Relaxed point defects in LuNbC2 (R-3m)

Each is one defect in a periodic cell, named by the atoms that it adds and removes. Nearby atoms may have rearranged, and its site needn't be the most stable one. Unless it was free, the lattice is the bulk crystal's, which may come from another functional.

One C vacancy (C31Lu16Nb16), relaxed in r2SCAN:
63
Lattice="6.5226 -3.7658 -5.4363 0 7.5316 -5.4363 6.5226 3.7658 5.4363" pbc="T T T"
Lu 6.523 3.766 -10.849
C 6.523 1.895 -9.37
C 4.903 4.701 -9.37
C 8.143 4.701 -9.37
Lu 6.523 1.856 -5.415
Lu 4.869 4.721 -5.415
Lu 8.176 4.721 -5.415
C 3.26 0 -3.966
C 6.523 -0.021 -3.968
C 9.785 0 -3.966
C 1.63 2.823 -3.966
C 4.884 2.82 -3.974
C 8.161 2.82 -3.974
C 11.415 2.823 -3.966
C 3.243 5.659 -3.968
C 6.523 5.658 -3.974
C 9.802 5.659 -3.968
C 4.893 8.474 -3.966
C 8.152 8.474 -3.966
Nb 6.523 -1.734 -2.795
Nb 1.76 6.516 -2.795
Nb 11.286 6.516 -2.795
Nb 4.864 0.968 -2.722
Nb 8.182 0.968 -2.722
Nb 3.271 3.728 -2.722
Nb 9.775 3.728 -2.722
Nb 6.523 3.766 -2.702
Nb 4.929 6.601 -2.722
Nb 8.116 6.601 -2.722
C 4.905 -0.945 -1.49
C 8.14 -0.945 -1.49
C 3.264 1.885 -1.484
C 6.523 1.897 -1.486
C 9.781 1.885 -1.484
C 1.635 4.72 -1.49
C 4.904 4.7 -1.486
C 8.141 4.7 -1.486
C 11.411 4.72 -1.49
C 3.252 7.522 -1.49
C 6.523 7.528 -1.484
C 9.793 7.522 -1.49
Lu 3.269 0.008 -0.026
Lu 6.523 0.008 -0.013
Lu 9.777 0.008 -0.026
Lu 1.642 2.827 -0.026
Lu 4.893 2.825 0.002
Lu 8.152 2.825 0.002
Lu 11.404 2.827 -0.026
Lu 3.268 5.645 -0.013
Lu 6.523 5.647 0.002
Lu 9.777 5.645 -0.013
Lu 4.895 8.463 -0.026
Lu 8.15 8.463 -0.026
C 6.523 3.766 1.48
Nb 3.249 1.876 2.706
Nb 6.523 1.898 2.715
Nb 9.796 1.876 2.706
Nb 4.905 4.7 2.715
Nb 8.14 4.7 2.715
Nb 6.523 7.546 2.706
C 4.895 2.826 3.956
C 8.15 2.826 3.956
C 6.523 5.645 3.956
